Relaxed point defects in MgLiPt2 (Fm-3m)

Each is one defect in a periodic cell, named by the atoms that it adds and removes. Nearby atoms may have rearranged, and its site needn't be the most stable one. Unless it was free, the lattice is the bulk crystal's, which may come from another functional.

One Mg vacancy (Li16Mg15Pt32), relaxed in r2SCAN:
63
Lattice="-6.0867 6.0867 -6.0867 6.0867 6.0867 -6.0867 6.0867 -6.0867 -6.0867" pbc="T T T"
Pt 4.558 4.558 -13.686
Mg 3.008 3.008 -12.173
Li 6.087 3.043 -12.173
Li 3.043 6.087 -12.173
Pt 1.432 1.432 -10.741
Pt 4.558 4.558 -10.66
Pt 4.574 1.529 -10.644
Pt 7.6 1.529 -10.644
Pt 1.529 4.574 -10.644
Pt 1.529 7.6 -10.644
Mg 3.008 0 -9.165
Mg 9.165 0 -9.165
Mg 0 3.008 -9.165
Mg 0 9.165 -9.165
Li 0 0 -9.094
Li 6.087 0 -9.13
Li 3.043 3.043 -9.13
Mg 6.087 3.078 -9.095
Li 0 6.087 -9.13
Mg 3.078 6.087 -9.095
Pt 1.529 -1.529 -7.6
Pt 4.558 -1.513 -7.616
Pt 7.616 -1.513 -7.616
Pt -1.529 1.529 -7.6
Pt 1.529 1.529 -7.6
Pt 4.558 1.513 -7.616
Pt 7.616 1.513 -7.616
Pt -1.513 4.558 -7.616
Pt 1.513 4.558 -7.616
Pt -1.513 7.616 -7.616
Pt 1.513 7.616 -7.616
Pt 4.654 4.654 -7.519
Mg 3.078 -3.078 -6.087
Li 6.087 -3.007 -6.087
Mg 0 0 -6.087
Li 3.043 0 -6.087
Mg 6.087 0 -6.087
Li 0 3.043 -6.087
Li 6.087 3.007 -6.087
Mg -3.078 3.078 -6.087
Mg 3.078 3.078 -6.087
Li -3.007 6.087 -6.087
Mg 0 6.087 -6.087
Li 3.007 6.087 -6.087
Pt 4.654 -4.654 -4.654
Pt -4.654 4.654 -4.654
Pt 4.654 4.654 -4.654
Pt 1.529 -1.529 -4.574
Pt 4.558 -1.513 -4.558
Pt -1.529 1.529 -4.574
Pt 1.529 1.529 -4.574
Pt 4.558 1.513 -4.558
Pt -1.513 4.558 -4.558
Pt 1.513 4.558 -4.558
Li 0 0 -3.079
Li 3.043 -3.043 -3.043
Mg 3.008 0 -3.008
Li -3.043 3.043 -3.043
Mg 0 3.008 -3.008
Li 3.043 3.043 -3.043
Pt 1.432 -1.432 -1.432
Pt -1.432 1.432 -1.432
Pt 1.432 1.432 -1.432
